Relaxed structures: Pnma SrCaSn(100) on I-42d CuGaS2(103)

2 cells of SrCaSn(100) on 2 of CuGaS2(103), with [010] along [010]; the film is strained by +3.2% and −0.9% in the plane and −0.8% along its normal. The learned potential PET-MAD placed the film on the substrate, for up to three pairs of terminations. DFT then relaxed up to 6 Å on each side of the interface, with the rest of the substrate held and the rest of the film rigid, and the same atoms of each slab alone.

The interface (24 Ca, 32 Cu, 32 Ga, 64 S, 24 Sn and 24 Sr atoms), relaxed in r2SCAN+rVV10:
200
Lattice="5.3055 0 0 0 19.0472 0 0 0 61.44" pbc="T T F"
S 3.676 8.848 6.972
S 1.023 18.371 6.972
Cu 2.532 0.661 7.598
S 3.888 5.256 7.59
Cu 5.185 10.185 7.598
S 1.235 14.78 7.59
Cu 4.878 7.234 7.992
Cu 2.226 16.758 7.992
Ga 4.896 3.707 8.676
Ga 2.243 13.23 8.676
S 4.034 1.616 8.758
S 1.381 11.139 8.758
Ga 2.722 9.225 8.948
Ga 0.069 18.748 8.948
S 1.332 7.414 9.379
S 3.985 16.937 9.379
Cu 2.847 5.596 9.585
Cu 0.194 15.12 9.585
S 1.325 3.845 10.116
S 3.978 13.369 10.116
Cu 2.58 1.969 10.517
Cu 5.233 11.492 10.517
S 1.306 0.111 10.864
S 3.959 9.635 10.864
Ga 0.02 7.828 11.202
Ga 2.673 17.352 11.202
S 3.961 6.007 11.564
S 1.308 15.53 11.564
Ga 0.003 4.203 11.969
Ga 2.655 13.726 11.969
S 3.979 2.358 12.312
S 1.326 11.881 12.312
Cu 0 0.533 12.678
Cu 2.653 10.057 12.678
S 1.329 8.23 13.042
S 3.982 17.754 13.042
Cu 2.653 6.403 13.406
Cu 0 15.927 13.406
S 1.326 4.579 13.772
S 3.979 14.102 13.772
Ga 2.653 2.75 14.135
Ga 0 12.274 14.135
S 1.324 0.923 14.499
S 3.977 10.447 14.499
Ga 0 8.62 14.863
Ga 2.653 18.144 14.863
S 3.979 6.791 15.226
S 1.326 16.315 15.226
Cu 0 4.967 15.592
Cu 2.653 14.49 15.592
S 3.982 3.14 15.956
S 1.329 12.664 15.956
Cu 0 1.313 16.32
Cu 2.653 10.837 16.32
S 1.326 9.012 16.686
S 3.979 18.536 16.686
Ga 2.653 7.183 17.049
Ga 0 16.707 17.049
S 1.324 5.357 17.413
S 3.977 14.88 17.413
Ga 2.653 3.53 17.777
Ga 0 13.054 17.777
S 1.326 1.701 18.14
S 3.979 11.225 18.14
Cu 0 9.4 18.506
Cu 2.653 18.924 18.506
S 3.982 7.573 18.87
S 1.329 17.097 18.87
Cu 0 5.747 19.235
Cu 2.653 15.27 19.235
S 3.979 3.922 19.6
S 1.326 13.446 19.6
Ga 0 2.093 19.963
Ga 2.653 11.617 19.963
S 3.977 0.267 20.327
S 1.324 9.79 20.327
Ga 2.653 7.963 20.692
Ga 0 17.487 20.692
S 1.326 6.135 21.055
S 3.979 15.658 21.055
Cu 2.653 4.31 21.42
Cu 0 13.834 21.42
S 1.329 2.483 21.785
S 3.982 12.007 21.785
Cu 2.653 0.657 22.149
Cu 0 10.18 22.149
S 3.979 8.356 22.514
S 1.326 17.879 22.514
Ga 0 6.527 22.877
Ga 2.653 16.05 22.877
S 3.977 4.7 23.242
S 1.324 14.224 23.242
Ga 0 2.873 23.606
Ga 2.653 12.397 23.606
S 3.979 1.045 23.969
S 1.326 10.568 23.969
Cu 2.618 8.723 24.304
Cu 0.018 18.296 24.333
S 4.052 16.418 24.626
S 1.329 6.875 24.667
Cu 2.696 5.067 25.13
Cu 0.036 14.587 25.108
S 1.348 3.24 25.445
S 3.946 12.784 25.436
Ga 5.267 10.958 25.793
Ga 2.749 1.458 25.869
S 3.925 9.118 26.131
S 1.456 18.64 26.075
Ga 5.184 7.215 26.385
Ga 2.741 16.774 26.439
S 1.406 14.997 26.895
S 3.942 5.436 27.032
Cu 2.546 13.063 27.227
Cu 0.036 3.652 27.284
S 4.077 1.804 27.726
S 1.072 11.368 27.726
Cu 0.226 0.044 27.898
Cu 2.498 9.534 27.851
S 1.333 7.59 28.061
S 4.281 17.136 28.053
S 4.037 13.778 28.882
S 1.505 3.966 29.012
Ga 2.654 5.996 29.025
Ga 0.434 15.495 28.951
Ga 2.864 2.229 29.744
Ga 4.914 11.83 29.674
S 1.492 0.388 29.808
S 3.152 10.306 29.846
Sr 0.041 8.675 30.254
Sr 4.1 18.27 30.494
Ca 5.045 4.832 30.849
Ca 4.061 14.38 31.439
Sn 2.555 6.748 31.77
Sn 1.355 16.194 31.81
Sn 4.157 2.194 32.254
Sn 5.255 11.612 32.366
Ca 2.524 10.033 32.493
Ca 1.552 0.503 32.552
Sr 1.999 4.147 33.922
Sr 1.822 13.62 34.129
Sr 4.868 7.595 34.164
Sr 4.433 17.159 34.289
Ca 4.522 1.776 35.287
Ca 4.619 11.243 35.326
Sn 1.93 0.064 36.047
Sn 1.93 9.588 36.047
Sn 4.582 4.824 36.289
Sn 4.582 14.348 36.289
Ca 1.928 6.53 37.002
Ca 1.928 16.054 37.002
Sr 1.931 2.826 38.086
Sr 1.931 12.35 38.086
Sr 4.584 8.864 38.429
Sr 4.584 18.387 38.429
Ca 4.584 5.157 39.511
Ca 4.584 14.68 39.511
Sn 1.93 6.862 40.219
Sn 1.93 16.385 40.219
Sn 4.584 2.102 40.471
Sn 4.584 11.626 40.471
Ca 1.932 0.396 41.178
Ca 1.932 9.919 41.178
Sr 1.929 4.1 42.264
Sr 1.929 13.624 42.264
Sr 4.582 7.586 42.603
Sr 4.582 17.11 42.603
Ca 4.582 1.769 43.689
Ca 4.582 11.292 43.689
Sn 1.93 0.064 44.4
Sn 1.93 9.588 44.4
Sn 4.582 4.824 44.643
Sn 4.582 14.348 44.643
Ca 1.928 6.53 45.355
Ca 1.928 16.054 45.355
Sr 1.931 2.826 46.44
Sr 1.931 12.35 46.44
Sr 4.584 8.864 46.782
Sr 4.584 18.387 46.782
Ca 4.584 5.157 47.865
Ca 4.584 14.68 47.865
Sn 1.93 6.862 48.573
Sn 1.93 16.385 48.573
Sn 4.584 2.102 48.824
Sn 4.584 11.626 48.824
Ca 1.932 0.398 49.484
Ca 1.932 9.921 49.484
Sr 1.931 4.082 50.621
Sr 1.931 13.606 50.621
Sr 4.582 7.598 51.018
Sr 4.582 17.122 51.018
Ca 4.584 1.674 52.033
Ca 4.584 11.197 52.033
Sn 1.932 0.107 52.623
Sn 1.932 9.631 52.623
Sn 4.58 4.789 53.237
Sn 4.58 14.313 53.237
Ca 1.921 6.767 53.772
Ca 1.921 16.29 53.772
Sr 1.925 2.883 54.485
Sr 1.925 12.406 54.485

The strained slab of Pnma SrCaSn(100) alone (24 Ca, 24 Sn and 24 Sr atoms), relaxed in r2SCAN+rVV10:
72
Lattice="5.3055 0 0 0 19.0472 0 0 0 38.4" pbc="T T F"
Sr 4.575 8.781 7.144
Sr 4.575 18.305 7.143
Ca 4.576 4.936 7.84
Ca 4.573 14.46 7.839
Sn 1.923 6.902 8.404
Sn 1.921 16.425 8.403
Sn 4.575 2.05 8.986
Sn 4.576 11.574 8.986
Ca 1.922 0.49 9.585
Ca 1.923 10.014 9.585
Sr 1.923 4.099 10.604
Sr 1.921 13.622 10.604
Sr 4.575 7.619 11.02
Sr 4.576 17.142 11.02
Ca 4.575 1.781 12.132
Ca 4.575 11.304 12.132
Sn 1.923 0.075 12.813
Sn 1.923 9.599 12.813
Sn 4.575 4.835 13.055
Sn 4.575 14.359 13.055
Ca 1.921 6.542 13.768
Ca 1.921 16.065 13.768
Sr 1.924 2.838 14.852
Sr 1.924 12.361 14.852
Sr 4.577 8.875 15.195
Sr 4.577 18.398 15.195
Ca 4.577 5.168 16.277
Ca 4.577 14.691 16.277
Sn 1.923 6.873 16.985
Sn 1.923 16.397 16.985
Sn 4.577 2.113 17.237
Sn 4.577 11.637 17.237
Ca 1.925 0.407 17.944
Ca 1.925 9.931 17.944
Sr 1.922 4.111 19.029
Sr 1.922 13.635 19.029
Sr 4.575 7.598 19.369
Sr 4.575 17.121 19.369
Ca 4.575 1.78 20.455
Ca 4.575 11.304 20.455
Sn 1.923 0.075 21.166
Sn 1.923 9.599 21.166
Sn 4.575 4.835 21.409
Sn 4.575 14.359 21.409
Ca 1.921 6.542 22.121
Ca 1.921 16.065 22.121
Sr 1.924 2.838 23.206
Sr 1.924 12.361 23.206
Sr 4.577 8.875 23.549
Sr 4.577 18.398 23.549
Ca 4.577 5.168 24.631
Ca 4.577 14.691 24.631
Sn 1.923 6.873 25.339
Sn 1.923 16.397 25.339
Sn 4.577 2.113 25.59
Sn 4.577 11.637 25.59
Ca 1.925 0.409 26.25
Ca 1.925 9.933 26.25
Sr 1.924 4.093 27.387
Sr 1.924 13.617 27.387
Sr 4.575 7.609 27.784
Sr 4.575 17.133 27.784
Ca 4.577 1.685 28.799
Ca 4.577 11.209 28.799
Sn 1.925 0.118 29.389
Sn 1.925 9.642 29.389
Sn 4.573 4.801 30.003
Sn 4.573 14.324 30.003
Ca 1.915 6.778 30.538
Ca 1.915 16.302 30.538
Sr 1.918 2.894 31.251
Sr 1.918 12.418 31.251

The interface (24 Ca, 32 Cu, 32 Ga, 64 S, 24 Sn and 24 Sr atoms), relaxed in r2SCAN+rVV10:
200
Lattice="5.3055 0 0 0 19.0472 0 0 0 61.44" pbc="T T F"
S 3.842 0.803 6.67
S 1.189 10.327 6.67
S 1.322 6.67 7.489
S 3.975 16.194 7.489
Ga 2.185 8.774 7.684
Ga 4.838 18.298 7.684
S 1.344 3.039 8.395
S 3.997 12.563 8.395
Cu 2.83 1.152 8.636
Ga 2.302 5.022 8.591
Cu 0.177 10.675 8.636
Ga 4.955 14.546 8.591
S 3.956 8.917 9.121
S 1.304 18.44 9.121
Cu 0.097 7.101 9.395
Cu 2.75 16.625 9.395
S 4.076 5.278 9.915
S 1.424 14.801 9.915
Ga 0.002 3.321 10.195
Ga 2.654 12.845 10.195
S 3.947 1.549 10.602
S 1.295 11.072 10.602
Ga 2.679 9.28 10.973
Ga 0.026 18.803 10.973
S 1.323 7.458 11.315
S 3.976 16.982 11.315
Cu 2.633 5.607 11.668
Cu 5.286 15.131 11.668
S 1.314 3.783 12.052
S 3.967 13.306 12.052
Cu 2.653 1.97 12.427
Cu 0 11.493 12.427
S 1.326 0.145 12.792
S 3.979 9.669 12.792
Ga 0 7.84 13.155
Ga 2.653 17.364 13.155
S 3.977 6.013 13.519
S 1.324 15.537 13.519
Ga 0 4.187 13.884
Ga 2.653 13.71 13.884
S 3.979 2.358 14.246
S 1.326 11.881 14.246
Cu 0 0.533 14.612
Cu 2.653 10.057 14.612
S 1.329 8.23 14.976
S 3.982 17.754 14.976
Cu 2.653 6.403 15.341
Cu 0 15.927 15.341
S 1.326 4.579 15.706
S 3.979 14.102 15.706
Ga 2.653 2.75 16.069
Ga 0 12.274 16.069
S 1.324 0.923 16.433
S 3.977 10.447 16.433
Ga 0 8.62 16.798
Ga 2.653 18.144 16.798
S 3.979 6.791 17.161
S 1.326 16.315 17.161
Cu 0 4.967 17.526
Cu 2.653 14.49 17.526
S 3.982 3.14 17.891
S 1.329 12.664 17.891
Cu 0 1.313 18.255
Cu 2.653 10.837 18.255
S 1.326 9.012 18.62
S 3.979 18.536 18.62
Ga 2.653 7.183 18.983
Ga 0 16.707 18.983
S 1.324 5.357 19.348
S 3.977 14.88 19.348
Ga 2.653 3.53 19.712
Ga 0 13.054 19.712
S 1.326 1.701 20.075
S 3.979 11.225 20.075
Cu 0 9.4 20.441
Cu 2.653 18.924 20.441
S 3.982 7.573 20.805
S 1.329 17.097 20.805
Cu 0 5.747 21.169
Cu 2.653 15.27 21.169
S 3.979 3.922 21.535
S 1.326 13.446 21.535
Ga 0 2.093 21.898
Ga 2.653 11.617 21.898
S 3.977 0.267 22.262
S 1.324 9.79 22.262
Ga 2.653 7.963 22.626
Ga 0 17.487 22.626
S 1.326 6.135 22.989
S 3.979 15.658 22.989
Cu 2.653 4.31 23.355
Cu 0 13.834 23.355
S 1.329 2.483 23.719
S 3.982 12.007 23.719
Cu 2.653 0.657 24.083
Cu 0 10.18 24.083
S 1.361 17.859 24.424
S 3.984 8.356 24.458
Ga 0.025 6.535 24.837
Ga 2.702 16.04 24.872
S 3.99 4.708 25.143
S 1.316 14.235 25.195
Ga 2.647 12.414 25.541
Ga 0.03 2.92 25.561
S 4.017 1.06 25.831
S 1.312 10.569 25.877
Cu 5.213 18.186 26.123
Cu 2.596 8.721 26.234
S 1.319 6.894 26.674
S 3.978 16.417 26.738
Cu 2.773 5.104 27.004
Cu 0.18 14.656 27.165
S 1.358 3.27 27.398
S 4.023 12.822 27.367
Ga 2.629 1.388 27.574
Ga 5.27 10.925 27.702
S 1.161 18.712 27.924
S 3.796 9.157 28.147
Ga 0.103 7.577 28.614
Ga 2.687 17.158 28.651
S 4.125 5.481 28.843
Cu 2.265 12.975 28.774
S 1.562 15.068 28.981
S 1.237 11.158 29.541
S 3.459 1.609 29.69
Cu 1.9 8.875 29.755
Sr 1.492 5.179 29.88
Cu 4.214 3.688 30.34
Sr 4.403 15.191 30.341
Ca 0.751 0.982 30.416
Cu 3.349 18.489 30.569
Ca 4.617 9.877 30.982
Sn 2.05 7.92 32.122
Sn 1.901 17.342 32.214
Sn 5.252 3.336 32.621
Sn 4.61 12.683 32.664
Ca 1.968 14.26 33.022
Ca 2.562 4.911 33.217
Sr 2.472 1.201 33.955
Sr 2.064 10.713 34.073
Sr 4.984 7.236 34.44
Sr 4.723 16.718 34.403
Ca 4.979 3.503 35.695
Ca 4.849 13.033 35.726
Sn 2.246 5.217 36.322
Sn 2.246 14.741 36.322
Sn 4.898 0.457 36.565
Sn 4.898 9.98 36.565
Ca 2.244 8.274 37.277
Ca 2.244 17.798 37.277
Sr 2.247 2.454 38.361
Sr 2.247 11.978 38.361
Sr 4.9 5.941 38.704
Sr 4.9 15.465 38.704
Ca 4.9 0.124 39.786
Ca 4.9 9.648 39.786
Sn 2.246 7.943 40.495
Sn 2.246 17.466 40.495
Sn 4.9 3.179 40.746
Sn 4.9 12.703 40.746
Ca 2.248 4.885 41.454
Ca 2.248 14.409 41.454
Sr 2.245 1.181 42.539
Sr 2.245 10.705 42.539
Sr 4.898 7.218 42.878
Sr 4.898 16.742 42.878
Ca 4.898 3.512 43.965
Ca 4.898 13.036 43.965
Sn 2.246 5.217 44.675
Sn 2.246 14.741 44.675
Sn 4.898 0.457 44.918
Sn 4.898 9.98 44.918
Ca 2.244 8.274 45.63
Ca 2.244 17.798 45.63
Sr 2.247 2.454 46.715
Sr 2.247 11.978 46.715
Sr 4.9 5.941 47.058
Sr 4.9 15.465 47.058
Ca 4.9 0.124 48.14
Ca 4.9 9.648 48.14
Sn 2.246 7.943 48.848
Sn 2.246 17.466 48.848
Sn 4.9 3.179 49.1
Sn 4.9 12.703 49.1
Ca 2.248 4.883 49.759
Ca 2.248 14.407 49.759
Sr 2.247 1.199 50.896
Sr 2.247 10.723 50.896
Sr 4.898 7.207 51.293
Sr 4.898 16.73 51.293
Ca 4.901 3.607 52.308
Ca 4.901 13.131 52.308
Sn 2.248 5.174 52.899
Sn 2.248 14.697 52.899
Sn 4.896 0.492 53.512
Sn 4.896 10.015 53.512
Ca 2.238 8.038 54.048
Ca 2.238 17.561 54.048
Sr 2.241 2.398 54.76
Sr 2.241 11.922 54.76
